Relaxed structures from a DFT study of the Ga vacancy at the As core of the 90° Shockley partial in GaAs (F-43m)

They can include metastable forms and reference structures, such as a clean host or a free molecule. Learned potentials proposed many of the starting structures, and made any amorphous part.

The defect in the dipole's cell (As288Ga287, charge +1), relaxed in r2SCAN:
575
Lattice="19.6274 -19.6999 0.0151 21.968 19.6999 -0.0305 0 0 16.0337" pbc="T T T"
As 20.442 -16.826 0.01
Ga 22.729 -15.995 0.012
As 22.624 -13.543 0.006
Ga 18.016 -12.698 0.007
As 10.985 -10.258 0.014
As 17.973 -10.24 0.005
Ga 20.289 -9.428 0.004
As 20.314 -6.971 0.003
As 27.149 -7.025 -0.004
Ga 29.448 -6.269 0.011
Ga 22.629 -6.151 0.001
Ga 8.598 -6.138 0.015
As 29.382 -3.82 0.003
As 8.506 -3.672 0.018
As 15.816 -3.682 -0.003
As 22.738 -3.694 -0.003
As 36.197 -3.728 0.042
Ga 3.814 -2.881 0.015
Ga 18.176 -2.866 0.001
Ga 25.056 -2.864 -0.001
As 18.516 -0.42 -0.001
Ga 27.921 0.311 0.019
Ga 1.121 0.419 0.018
As 21.151 2.874 -0.006
As 14.358 3.007 -0.004
Ga 30.642 3.59 0.004
Ga 23.495 3.697 -0.006
Ga 16.649 3.764 -0.003
As 30.627 6.079 0.016
As 16.712 6.2 0.007
As 23.595 6.155 -0.006
Ga 19.011 7.003 -0.003
Ga 25.933 6.952 -0.001
Ga 32.956 6.953 -0.01
As 12.132 9.426 -0.009
As 25.956 9.418 -0.005
As 19.023 9.452 0.005
Ga 14.423 10.239 0.034
Ga 28.284 10.23 0.007
Ga 21.326 10.267 -0.006
As 21.28 12.724 -0.005
As 28.252 12.703 -0.007
Ga 16.668 13.517 0.014
Ga 23.587 13.536 -0.011
As 23.475 15.995 -0.016
Ga 18.843 16.819 -0.004
Ga 31.699 -3.407 0.145
As 3.473 -0.423 0.066
Ga 7.9 0.421 0.072
As 14.384 12.688 0.082
Ga 13.899 0.624 0.246
As 32.255 0.163 1.325
Ga 11.625 0.62 1.334
Ga 12.17 -6.069 1.946
As 12.229 -3.58 1.862
As 29.061 -0.549 1.949
As 34.71 -0.374 1.853
Ga 24.323 0.407 1.935
As 31.947 2.629 1.923
As 10.972 2.939 1.904
As 16.994 -16.804 2.014
Ga 19.296 -15.98 2.017
As 19.177 -13.529 2.011
As 26.051 -13.5 1.99
Ga 14.501 -12.725 2.011
Ga 21.478 -12.711 2.009
As 21.434 -10.259 2.006
As 14.478 -10.249 2.005
As 28.31 -10.247 1.992
Ga 30.619 -9.48 2.005
Ga 9.818 -9.414 2.026
Ga 16.807 -9.424 2.012
Ga 23.733 -9.436 2.008
As 16.836 -6.958 2.017
As 23.749 -6.99 2.005
As 30.593 -7.049 2.014
As 9.826 -6.917 2.014
Ga 26.051 -6.183 2.007
Ga 19.171 -6.148 2.011
As 5.024 -3.687 2.027
As 19.29 -3.688 2.016
As 26.124 -3.742 1.997
Ga 21.628 -2.858 2.002
Ga 28.394 -2.869 2.034
Ga 14.665 -2.822 1.982
Ga 35.024 -2.84 2.002
As 21.957 -0.411 1.982
Ga 17.484 0.434 2.022
Ga 39.29 0.445 1.99
As 4.245 2.872 2.002
As 17.72 2.886 2.003
As 24.663 2.855 1.98
Ga 27.062 3.627 1.978
Ga 34.262 3.622 1.96
Ga 20.033 3.707 2
Ga 6.496 3.763 1.964
Ga 13.218 3.832 1.977
As 27.11 6.104 1.992
As 34.146 6.102 1.981
As 13.273 6.249 2.004
As 20.134 6.163 2.001
Ga 29.466 6.886 2.037
Ga 8.709 7.023 1.951
Ga 15.578 7.006 2.01
Ga 22.449 6.983 1.998
As 15.577 9.444 2.026
As 22.476 9.443 1.999
As 29.475 9.388 2.008
Ga 17.87 10.263 2.008
Ga 24.796 10.255 1.998
As 17.823 12.714 2.012
As 24.763 12.72 1.996
Ga 20.115 13.537 1.999
Ga 27.083 13.545 1.999
As 19.999 15.991 1.997
Ga 22.285 16.815 1.986
As 21.983 19.275 1.988
Ga 32.854 -6.173 2.1
Ga 7.342 -2.816 2.062
As 15.178 -0.402 2.064
Ga 4.644 0.427 2.062
As 7.031 -0.358 2.202
As 32.764 -3.673 2.255
As 11.759 -0.371 3.668
Ga 27.735 0.283 3.812
Ga 11.166 -2.772 3.918
As 25.376 -0.445 3.95
Ga 35.764 0.459 3.935
Ga 9.863 3.816 3.936
As 9.851 6.243 3.948
As 20.446 -16.822 4.022
Ga 22.733 -15.988 4.02
As 15.696 -13.525 4.016
As 22.622 -13.541 4.014
Ga 18.011 -12.707 4.015
Ga 24.91 -12.716 4.008
As 10.982 -10.292 4.017
As 17.974 -10.251 4.013
As 24.864 -10.274 4.008
Ga 27.157 -9.471 4
Ga 13.301 -9.405 4.003
Ga 20.289 -9.436 4.011
As 20.317 -6.98 4.01
As 27.149 -7.043 4.008
As 13.317 -6.911 3.983
Ga 29.452 -6.303 4.024
Ga 22.628 -6.154 4.008
Ga 15.671 -6.116 4.019
Ga 8.669 -6.033 4.024
As 29.42 -3.903 3.998
As 22.737 -3.702 4.005
As 36.186 -3.698 3.999
As 15.765 -3.645 4.03
As 8.69 -3.518 4.029
Ga 3.787 -2.893 4.02
Ga 25.052 -2.882 3.995
Ga 18.147 -2.849 4.016
As 3.46 -0.433 4.021
As 38.125 -0.405 3.958
Ga 1.136 0.425 4.005
Ga 20.864 0.425 4.015
As 28.195 2.727 3.982
As 14.296 2.889 3.963
As 21.164 2.874 3.998
As 35.454 2.896 4.001
As 7.581 2.992 3.989
Ga 30.665 3.314 4.047
Ga 16.593 3.707 4.002
Ga 23.511 3.69 3.982
Ga 37.777 3.72 3.989
As 30.655 5.913 3.996
As 16.685 6.161 4.011
As 23.607 6.154 3.993
Ga 32.943 6.904 3.992
Ga 12.142 7.036 4.004
Ga 18.99 6.978 4.003
Ga 25.946 6.958 3.988
As 19.01 9.431 4.006
As 25.978 9.434 3.994
As 12.127 9.462 4.01
Ga 14.424 10.254 4.02
Ga 21.313 10.254 4.002
Ga 28.313 10.262 3.999
As 21.269 12.711 4.002
As 28.308 12.755 3.995
Ga 16.667 13.546 4.003
Ga 23.575 13.525 3.996
As 23.455 15.983 3.992
Ga 18.827 16.838 3.987
As 18.502 -0.403 4.064
Ga 14.061 0.424 4.057
As 14.393 12.697 4.054
Ga 31.547 -2.846 4.315
Ga 8.056 0.607 4.266
As 31.026 -0.465 4.74
Ga 10.324 0.612 5.351
As 28.804 -0.644 5.812
As 10.951 2.932 5.915
As 16.977 -16.816 6.028
Ga 19.282 -15.989 6.027
As 19.169 -13.536 6.023
As 26.049 -13.501 6.025
Ga 14.512 -12.704 6.017
Ga 21.472 -12.718 6.021
As 21.43 -10.265 6.018
As 28.309 -10.253 6.004
As 14.485 -10.236 6.006
Ga 30.609 -9.467 6.032
Ga 9.818 -9.427 6.017
Ga 16.813 -9.423 6.014
Ga 23.729 -9.443 6.011
As 16.845 -6.962 6.01
As 23.743 -6.998 6.014
As 30.599 -7.042 6.039
As 9.825 -6.928 6.022
Ga 26.045 -6.204 6.013
Ga 12.166 -6.072 6.005
Ga 19.177 -6.149 6.012
As 26.098 -3.767 6.014
As 5.001 -3.714 6.015
As 19.299 -3.692 6.009
As 12.219 -3.577 6.003
Ga 28.397 -3.036 6
Ga 21.637 -2.862 6.008
Ga 35.062 -2.908 6.022
Ga 7.311 -2.839 6.014
As 34.772 -0.457 5.954
As 21.985 -0.417 6.007
Ga 4.486 0.428 6.047
Ga 24.33 0.417 5.972
Ga 39.28 0.43 5.961
As 4.24 2.882 6.011
As 17.703 2.877 6.008
As 24.649 2.863 5.988
Ga 27.031 3.642 5.96
Ga 13.241 3.737 5.972
Ga 20.028 3.698 5.998
Ga 34.25 3.685 6.033
Ga 6.504 3.762 6.02
As 27.104 6.111 5.987
As 34.163 6.146 6.005
As 13.262 6.182 5.992
As 20.129 6.158 6.005
Ga 29.469 6.865 5.978
Ga 8.711 7.013 5.968
Ga 15.556 6.996 6.009
Ga 22.448 6.973 5.996
As 15.563 9.443 6.023
As 22.472 9.433 6.003
As 29.476 9.373 5.989
Ga 24.793 10.241 5.996
Ga 17.863 10.254 6.003
As 17.819 12.703 5.998
As 24.753 12.705 5.997
Ga 20.108 13.538 6.002
Ga 27.072 13.524 5.991
As 19.99 15.994 5.991
Ga 22.279 16.821 5.994
As 21.999 19.284 5.982
Ga 32.881 -6.234 6.087
As 32.838 -3.809 6.143
Ga 14.628 -2.793 6.056
As 6.782 -0.417 6.099
Ga 17.33 0.433 6.065
As 31.956 2.756 6.145
As 14.93 -0.339 6.194
Ga 32.484 0.332 6.481
As 10.193 -0.4 7.673
Ga 10.821 -2.8 7.917
As 25.488 -0.428 7.95
Ga 27.891 0.383 7.903
Ga 35.919 0.386 7.913
Ga 9.878 3.782 7.932
As 20.444 -16.826 8.031
Ga 22.732 -15.991 8.03
As 15.685 -13.531 8.027
As 22.629 -13.537 8.024
Ga 18.003 -12.708 8.028
Ga 24.909 -12.675 8.017
As 10.981 -10.267 8.031
As 17.968 -10.248 8.024
As 24.878 -10.236 8.017
Ga 13.31 -9.425 8.012
Ga 20.285 -9.431 8.021
Ga 27.181 -9.432 8.008
As 20.314 -6.973 8.022
As 27.196 -6.989 8.016
As 13.347 -6.948 7.991
Ga 22.631 -6.15 8.018
Ga 29.5 -6.194 8.038
Ga 8.597 -6.141 8.025
Ga 15.693 -6.144 8.017
As 36.21 -3.778 8.011
As 8.505 -3.675 8.032
As 15.815 -3.684 8.014
As 22.743 -3.692 8.019
As 29.559 -3.746 8.032
Ga 3.809 -2.883 8.03
Ga 18.174 -2.866 8.017
Ga 25.065 -2.866 8.011
As 18.523 -0.419 8.014
As 38.227 -0.431 7.985
Ga 1.121 0.418 8.046
Ga 20.856 0.428 7.993
As 28.196 2.826 7.975
As 35.456 2.826 8.023
As 7.633 2.887 8.001
As 21.155 2.876 8.004
As 14.359 3.007 8.009
Ga 23.5 3.696 7.991
Ga 37.761 3.711 8.011
Ga 16.648 3.77 8.007
As 30.615 6.071 8.025
As 9.844 6.211 7.965
As 16.71 6.207 8.012
As 23.598 6.153 8.001
Ga 25.938 6.946 7.995
Ga 32.944 6.941 8.007
Ga 12.143 6.992 7.995
Ga 19.009 7.009 8.008
As 12.133 9.419 8.003
As 25.957 9.413 8.001
As 19.017 9.458 8.012
Ga 14.424 10.233 8.038
Ga 28.29 10.213 7.996
Ga 21.322 10.267 8.007
As 21.274 12.724 8.007
As 28.253 12.691 7.996
Ga 16.678 13.485 8.011
Ga 23.583 13.533 8.003
As 23.468 15.993 7.998
Ga 18.837 16.805 8.006
As 3.472 -0.425 8.088
Ga 7.9 0.419 8.086
Ga 30.603 3.583 8.061
As 14.39 12.671 8.076
Ga 31.872 -2.999 8.233
Ga 13.899 0.624 8.26
As 32.442 -0.628 8.797
Ga 11.627 0.619 9.346
As 34.732 -0.611 9.815
As 12.228 -3.576 9.877
Ga 24.315 0.421 9.948
As 10.973 2.937 9.918
As 16.993 -16.818 10.033
Ga 19.294 -15.984 10.034
As 19.175 -13.533 10.028
As 26.049 -13.505 10.006
Ga 14.472 -12.749 10.03
Ga 21.477 -12.711 10.025
As 14.465 -10.265 10.024
As 21.437 -10.257 10.022
As 28.306 -10.257 10.007
Ga 30.615 -9.505 10.018
Ga 9.818 -9.406 10.036
Ga 16.797 -9.435 10.029
Ga 23.738 -9.43 10.022
As 30.601 -7.083 10.024
As 16.831 -6.966 10.034
As 23.76 -6.98 10.02
As 9.825 -6.911 10.027
Ga 19.166 -6.152 10.026
Ga 26.065 -6.172 10.014
Ga 12.17 -6.065 9.961
As 5.023 -3.694 10.039
As 19.285 -3.69 10.032
As 26.151 -3.719 10.013
Ga 35.096 -3.029 10.044
Ga 21.622 -2.857 10.015
Ga 28.458 -2.934 10.022
Ga 14.664 -2.819 9.997
As 28.794 -0.485 9.989
As 21.954 -0.409 10
Ga 17.485 0.439 10.034
Ga 39.262 0.428 10.013
As 4.248 2.869 10.017
As 17.721 2.891 10.015
As 24.643 2.866 9.997
Ga 34.156 3.562 10.021
Ga 20.036 3.712 10.012
Ga 27.025 3.651 10.001
Ga 6.497 3.76 9.979
Ga 13.219 3.829 9.991
As 27.097 6.122 10.007
As 34.107 6.066 10.006
As 13.274 6.244 10.018
As 20.133 6.169 10.014
Ga 29.444 6.926 10.029
Ga 8.706 7.015 9.966
Ga 15.58 6.999 10.023
Ga 22.452 6.982 10.009
As 15.579 9.434 10.035
As 22.475 9.442 10.012
As 29.467 9.414 10.015
Ga 24.797 10.25 10.009
Ga 17.871 10.257 10.026
As 17.822 12.705 10.029
As 24.761 12.715 10.008
Ga 20.112 13.529 10.017
Ga 27.083 13.537 10.007
As 19.994 15.983 10.013
Ga 22.28 16.811 10.004
As 21.966 19.27 10.011
Ga 32.88 -6.285 10.131
Ga 7.341 -2.82 10.075
As 15.18 -0.399 10.079
Ga 4.646 0.423 10.08
As 31.716 2.752 10.128
As 7.033 -0.361 10.217
As 32.84 -3.861 10.267
Ga 31.042 0.376 10.537
As 11.758 -0.368 11.684
Ga 11.166 -2.769 11.933
Ga 27.646 0.383 11.941
As 20.455 -16.826 12.033
Ga 22.738 -15.989 12.033
As 15.682 -13.544 12.029
As 22.623 -13.542 12.028
Ga 18.002 -12.718 12.029
Ga 24.911 -12.718 12.024
As 10.982 -10.266 12.035
As 17.969 -10.259 12.028
As 24.863 -10.275 12.023
Ga 27.157 -9.477 12.014
Ga 13.303 -9.394 12.018
Ga 20.285 -9.439 12.026
As 20.315 -6.982 12.024
As 27.149 -7.046 12.02
As 13.318 -6.903 11.999
Ga 29.459 -6.337 12.023
Ga 22.627 -6.153 12.02
Ga 15.672 -6.113 12.034
Ga 8.669 -6.029 12.039
As 29.445 -3.925 12.006
As 22.734 -3.698 12.014
As 15.764 -3.642 12.045
As 8.69 -3.516 12.044
Ga 3.788 -2.899 12.035
Ga 25.048 -2.877 12.006
Ga 18.144 -2.847 12.031
As 3.46 -0.438 12.036
As 25.333 -0.426 11.989
As 38.061 -0.426 11.968
Ga 1.134 0.42 12.019
Ga 20.858 0.429 12.031
Ga 35.653 0.408 11.97
As 28.154 2.812 12.032
As 14.297 2.89 11.98
As 21.159 2.879 12.016
As 35.426 2.857 12.011
As 7.582 2.987 12.004
Ga 16.596 3.708 12.018
Ga 23.504 3.698 12.009
Ga 37.762 3.698 11.995
Ga 9.864 3.809 11.951
As 9.85 6.235 11.963
As 16.686 6.161 12.029
As 23.604 6.16 12.013
Ga 32.944 6.94 12.012
Ga 12.142 7.021 12.021
Ga 18.991 6.979 12.022
Ga 25.942 6.964 12.016
As 12.13 9.442 12.024
As 19.009 9.433 12.029
As 25.975 9.439 12.014
Ga 21.315 10.252 12.02
Ga 28.305 10.275 12.017
As 21.268 12.709 12.021
As 28.306 12.764 12.01
Ga 16.683 13.5 12.049
Ga 23.576 13.521 12.013
As 23.455 15.978 12.008
Ga 18.839 16.824 12.015
As 36.217 -3.751 12.077
As 18.498 -0.4 12.079
Ga 14.061 0.426 12.073
Ga 30.57 3.61 12.102
As 30.602 6.093 12.064
Ga 14.439 10.197 12.053
As 14.421 12.623 12.085
Ga 31.63 -2.994 12.251
Ga 8.057 0.602 12.28
As 31.149 -0.609 12.907
Ga 10.327 0.611 13.372
As 28.821 -0.629 13.822
As 10.951 2.932 13.933
As 16.989 -16.82 14.025
Ga 19.292 -15.991 14.032
As 19.17 -13.538 14.035
As 26.047 -13.507 14.04
Ga 14.516 -12.699 14.03
Ga 21.472 -12.72 14.034
As 21.428 -10.266 14.033
As 28.305 -10.263 14.018
As 14.486 -10.231 14.019
Ga 30.608 -9.49 14.043
Ga 9.819 -9.41 14.041
Ga 16.815 -9.421 14.029
Ga 23.727 -9.444 14.025
As 16.846 -6.96 14.025
As 23.737 -6.998 14.026
As 9.825 -6.915 14.041
Ga 26.038 -6.205 14.019
Ga 12.168 -6.065 14.023
Ga 19.177 -6.148 14.027
As 26.081 -3.763 14.021
As 5.003 -3.714 14.033
As 19.296 -3.691 14.023
As 12.22 -3.571 14.02
Ga 28.372 -3.028 13.956
Ga 21.633 -2.862 14.023
Ga 7.313 -2.841 14.031
As 34.718 -0.457 14.045
As 21.965 -0.416 14.028
Ga 24.299 0.428 14.02
Ga 39.258 0.424 13.962
As 4.24 2.879 14.026
As 17.702 2.878 14.027
As 24.633 2.871 14.022
Ga 13.242 3.735 13.991
Ga 20.027 3.698 14.02
Ga 27.009 3.657 14.036
Ga 34.239 3.703 14.03
Ga 6.505 3.758 14.035
As 27.092 6.128 14.028
As 13.263 6.179 14.013
As 20.129 6.157 14.025
As 34.163 6.162 14.014
Ga 8.71 7.004 13.983
Ga 15.561 6.982 14.038
Ga 22.448 6.973 14.02
As 22.474 9.434 14.023
As 29.463 9.427 14.031
Ga 17.866 10.248 14.038
Ga 24.794 10.243 14.02
As 17.825 12.699 14.05
As 24.755 12.706 14.016
Ga 20.114 13.536 14.026
Ga 27.073 13.524 14.012
As 19.998 15.993 14.021
Ga 22.286 16.82 14.014
As 21.987 19.281 13.989
As 30.591 -7.064 14.05
Ga 32.89 -6.311 14.096
As 32.866 -3.861 14.143
Ga 35.081 -2.899 14.078
Ga 14.629 -2.79 14.073
As 6.785 -0.418 14.117
Ga 4.489 0.426 14.059
Ga 17.328 0.435 14.082
As 31.923 2.82 14.087
Ga 29.434 6.945 14.053
As 15.571 9.425 14.063
As 14.928 -0.337 14.211
Ga 32.499 0.471 14.739
As 10.193 -0.399 15.694
Ga 10.822 -2.799 15.937
Ga 35.943 0.433 15.95
As 15.702 -13.514 16.037
Ga 24.903 -12.686 16.033
As 24.864 -10.25 16.033
Ga 27.165 -9.461 16.022
Ga 13.315 -9.419 16.028
As 13.349 -6.944 16.006
Ga 15.696 -6.141 16.033
As 25.489 -0.434 15.959
As 38.237 -0.421 16.005
Ga 20.847 0.427 16.018
As 28.23 2.784 15.998
As 7.632 2.889 16.019
As 35.503 2.872 15.991
Ga 37.801 3.733 16.004
Ga 9.878 3.783 15.95
As 9.845 6.213 15.984
Ga 12.143 6.995 16.014
